Relaxed structures: Fm-3m Pt(111) on P63/mmc K3Sb(0001)

19 cells of Pt(111) on 4 of K3Sb(0001), with [5-3-2] along [11-20]; the film is strained by −0.6% and −0.6% in the plane and +0.9% along its normal. The learned potential PET-MAD placed the film on the substrate, for up to three pairs of terminations. DFT then relaxed up to 6 Å on each side of the interface, with the rest of the substrate held and the rest of the film rigid, and the same atoms of each slab alone.

The interface (K60Pt114Sb20), relaxed in r2SCAN+rVV10:
194
Lattice="12.0602 0 0 -6.0301 10.4444 0 0 0 53.76" pbc="T T F"
K 0.003 3.482 7.449
K 6.033 3.482 7.449
K -3.012 8.704 7.449
K 3.018 8.704 7.449
Sb 3.023 1.746 9.182
Sb 9.053 1.746 9.182
K -3.011 5.22 9.236
K 3.019 5.22 9.236
Sb 0.008 6.968 9.182
Sb 6.038 6.968 9.182
K -6.026 10.442 9.236
K 0.004 10.442 9.236
K -0.009 3.477 11.018
K 6.021 3.477 11.018
K -3.024 8.699 11.018
K 3.006 8.699 11.018
K 3.015 1.741 12.793
K 9.045 1.741 12.793
K 0 6.963 12.793
K 6.03 6.963 12.793
K 0 0 14.578
K 6.03 0 14.578
Sb 0 3.482 14.578
Sb 6.03 3.482 14.578
K -3.015 5.222 14.578
K 3.015 5.222 14.578
Sb -3.015 8.704 14.578
Sb 3.015 8.704 14.578
K 3.015 1.741 16.363
K 9.045 1.741 16.363
K 0 6.963 16.363
K 6.03 6.963 16.363
K 0 3.482 18.139
K 6.03 3.482 18.139
K -3.015 8.704 18.139
K 3.015 8.704 18.139
K 0 0 19.924
K 6.03 0 19.924
Sb 3.015 1.741 19.924
Sb 9.045 1.741 19.924
K -3.015 5.222 19.924
K 3.015 5.222 19.924
Sb 0 6.963 19.924
Sb 6.03 6.963 19.924
K 0 3.482 21.71
K 6.03 3.482 21.71
K -3.015 8.704 21.71
K 3.015 8.704 21.71
K 3.015 1.741 23.485
K 9.045 1.741 23.485
K 0 6.963 23.485
K 6.03 6.963 23.485
K 0 0 25.271
K 6.03 0 25.271
Sb 0 3.482 25.271
Sb 6.03 3.482 25.271
K -3.015 5.222 25.271
K 3.015 5.222 25.271
Sb -3.015 8.704 25.271
Sb 3.015 8.704 25.271
K 3.015 1.741 27.056
K 9.045 1.741 27.056
K 0 6.963 27.056
K 6.03 6.963 27.056
K -3.21 8.506 28.721
K -0.339 3.293 28.824
K 6.37 3.777 28.848
K 3.585 8.994 28.839
Sb 6.166 7.046 30.375
Sb 9.305 1.796 31.309
K 0.188 0.04 32.043
K 6.287 0.203 32.02
K -2.883 5.321 31.992
K 3.355 5.518 32.042
K 3.383 8.746 32.233
K 0.231 3.604 32.277
K 6.432 3.912 32.257
K -3.273 8.613 32.251
Sb 3.462 2.079 32.859
Sb -0.063 7.221 32.868
Pt 9.293 1.467 34.088
Pt 4.607 0.871 34.843
Pt 4.257 3.69 34.821
Pt -0.886 5.721 34.817
Pt -1.188 8.614 34.811
Pt 1.882 1.988 34.88
Pt 8.945 4.155 34.899
Pt 1.714 4.765 34.933
Pt -3.406 6.931 34.947
Pt 1.515 7.533 34.867
Pt 6.129 8.065 34.905
Pt 1.169 10.286 34.945
Pt 11.786 0.356 34.999
Pt 6.837 2.518 34.958
Pt -0.664 3.02 35.003
Pt 6.481 5.339 34.97
Pt 3.98 6.418 34.957
Pt -3.753 9.693 34.986
Pt 3.644 9.22 35.053
Pt 8.682 0.023 37.249
Pt 6.119 1.064 37.213
Pt 3.583 2.155 37.195
Pt 8.371 2.713 37.215
Pt 1.038 3.26 37.212
Pt 5.806 3.798 37.206
Pt -1.477 4.413 37.21
Pt 3.29 4.899 37.223
Pt 0.748 6.024 37.195
Pt -1.776 7.129 37.186
Pt 2.953 7.669 37.245
Pt 0.451 8.778 37.183
Pt -2.081 9.846 37.174
Pt 1.366 0.534 37.26
Pt 10.85 1.624 37.258
Pt 8.046 5.445 37.258
Pt 5.507 6.565 37.28
Pt -4.325 8.212 37.263
Pt 5.202 9.306 37.298
Pt 10.254 0.172 39.519
Pt 2.973 0.694 39.495
Pt 7.714 1.268 39.503
Pt 0.426 1.812 39.518
Pt 5.173 2.347 39.494
Pt 9.932 2.925 39.5
Pt 2.637 3.442 39.491
Pt 7.39 4.008 39.518
Pt 0.108 4.559 39.501
Pt 4.859 5.086 39.505
Pt -2.42 5.666 39.497
Pt 2.327 6.198 39.502
Pt 7.095 6.754 39.516
Pt -0.197 7.307 39.47
Pt 4.544 7.847 39.531
Pt -2.73 8.403 39.504
Pt 2.006 8.953 39.515
Pt -5.281 9.502 39.528
Pt -0.525 10.047 39.485
Pt 11.847 0.344 41.767
Pt 4.548 0.894 41.767
Pt 9.308 1.444 41.767
Pt 2.009 1.993 41.767
Pt 6.769 2.543 41.767
Pt -0.53 3.093 41.767
Pt 4.231 3.642 41.767
Pt 8.991 4.192 41.767
Pt 1.692 4.742 41.767
Pt 6.452 5.291 41.767
Pt -0.848 5.841 41.767
Pt 3.913 6.391 41.767
Pt -3.387 6.941 41.767
Pt 1.374 7.49 41.767
Pt 6.135 8.04 41.767
Pt -1.165 8.59 41.767
Pt 3.596 9.139 41.767
Pt -3.704 9.689 41.767
Pt 1.057 10.239 41.767
Pt 1.375 0.526 44.037
Pt 6.135 1.076 44.037
Pt 10.896 1.625 44.037
Pt 3.596 2.175 44.037
Pt 8.357 2.725 44.037
Pt 1.057 3.275 44.037
Pt 5.818 3.824 44.037
Pt -1.482 4.374 44.037
Pt 3.279 4.924 44.037
Pt 8.039 5.473 44.037
Pt 0.74 6.023 44.037
Pt 5.5 6.573 44.037
Pt -1.799 7.122 44.037
Pt 2.961 7.672 44.037
Pt -4.338 8.222 44.037
Pt 0.422 8.771 44.037
Pt 5.183 9.321 44.037
Pt -2.117 9.871 44.037
Pt 2.644 10.421 44.037
Pt 10.26 0.162 46.346
Pt 2.96 0.711 46.346
Pt 7.721 1.261 46.346
Pt 0.421 1.811 46.346
Pt 5.182 2.36 46.346
Pt 9.943 2.91 46.346
Pt 2.643 3.46 46.346
Pt 7.404 4.01 46.346
Pt 0.104 4.559 46.346
Pt 4.865 5.109 46.346
Pt -2.435 5.659 46.346
Pt 2.326 6.208 46.346
Pt 7.086 6.758 46.346
Pt -0.213 7.308 46.346
Pt 4.547 7.858 46.346
Pt -2.752 8.407 46.346
Pt 2.008 8.957 46.346
Pt -5.291 9.507 46.346
Pt -0.531 10.056 46.346

The strained slab of Fm-3m Pt(111) alone (Pt114), relaxed in r2SCAN+rVV10:
114
Lattice="12.0602 0 0 -6.0301 10.4444 0 0 0 25.6" pbc="T T F"
Pt -0.206 0.358 7.09
Pt 4.554 0.908 7.087
Pt 9.316 1.457 7.089
Pt 2.016 2.007 7.089
Pt 6.777 2.557 7.087
Pt -0.523 3.107 7.089
Pt 4.238 3.656 7.088
Pt 8.998 4.206 7.088
Pt 1.699 4.756 7.088
Pt 6.459 5.305 7.088
Pt -0.84 5.855 7.088
Pt 3.92 6.405 7.088
Pt -3.38 6.955 7.088
Pt 1.381 7.504 7.088
Pt 6.142 8.053 7.088
Pt -1.158 8.604 7.088
Pt 3.603 9.153 7.088
Pt -3.697 9.703 7.088
Pt 1.064 10.253 7.087
Pt 1.382 0.531 9.398
Pt 6.142 1.081 9.397
Pt 10.902 1.631 9.397
Pt 3.603 2.18 9.397
Pt 8.364 2.73 9.397
Pt 1.064 3.279 9.397
Pt 5.825 3.829 9.397
Pt -1.475 4.38 9.397
Pt 3.286 4.928 9.397
Pt 8.046 5.479 9.397
Pt 0.747 6.028 9.397
Pt 5.507 6.578 9.398
Pt -1.792 7.128 9.397
Pt 2.968 7.677 9.397
Pt -4.331 8.227 9.398
Pt 0.43 8.776 9.397
Pt 5.19 9.326 9.398
Pt -2.109 9.876 9.397
Pt 2.651 10.426 9.397
Pt 10.269 0.157 11.666
Pt 2.969 0.706 11.666
Pt 7.73 1.256 11.666
Pt 0.43 1.805 11.666
Pt 5.191 2.355 11.666
Pt 9.951 2.905 11.666
Pt 2.652 3.454 11.666
Pt 7.412 4.004 11.666
Pt 0.113 4.554 11.666
Pt 4.873 5.103 11.666
Pt -2.426 5.654 11.666
Pt 2.335 6.203 11.666
Pt 7.095 6.753 11.666
Pt -0.204 7.302 11.666
Pt 4.556 7.852 11.666
Pt -2.743 8.402 11.666
Pt 2.018 8.952 11.666
Pt -5.282 9.501 11.666
Pt -0.521 10.051 11.666
Pt 11.86 0.334 13.935
Pt 4.561 0.884 13.935
Pt 9.321 1.434 13.935
Pt 2.022 1.984 13.935
Pt 6.782 2.533 13.935
Pt -0.517 3.083 13.935
Pt 4.243 3.633 13.935
Pt 9.004 4.182 13.935
Pt 1.704 4.732 13.935
Pt 6.465 5.282 13.935
Pt -0.835 5.831 13.935
Pt 3.926 6.381 13.935
Pt -3.374 6.931 13.935
Pt 1.387 7.481 13.935
Pt 6.147 8.03 13.935
Pt -1.152 8.58 13.935
Pt 3.608 9.13 13.935
Pt -3.691 9.679 13.935
Pt 1.069 10.229 13.935
Pt 1.387 0.516 16.204
Pt 6.148 1.066 16.204
Pt 10.909 1.616 16.204
Pt 3.609 2.165 16.204
Pt 8.37 2.715 16.204
Pt 1.07 3.265 16.204
Pt 5.831 3.815 16.204
Pt -1.469 4.364 16.204
Pt 3.292 4.914 16.204
Pt 8.052 5.464 16.204
Pt 0.753 6.013 16.204
Pt 5.513 6.563 16.204
Pt -1.786 7.113 16.204
Pt 2.974 7.662 16.204
Pt -4.325 8.212 16.204
Pt 0.435 8.762 16.204
Pt 5.196 9.312 16.204
Pt -2.104 9.861 16.204
Pt 2.657 10.411 16.204
Pt 10.273 0.152 18.513
Pt 2.973 0.702 18.513
Pt 7.734 1.251 18.513
Pt 0.434 1.801 18.513
Pt 5.195 2.351 18.513
Pt 9.955 2.9 18.513
Pt 2.656 3.45 18.513
Pt 7.416 4 18.513
Pt 0.117 4.55 18.513
Pt 4.877 5.099 18.513
Pt -2.422 5.649 18.513
Pt 2.338 6.199 18.513
Pt 7.099 6.748 18.513
Pt -0.201 7.298 18.513
Pt 4.56 7.848 18.513
Pt -2.739 8.398 18.513
Pt 2.021 8.947 18.513
Pt -5.278 9.497 18.513
Pt -0.518 10.047 18.513
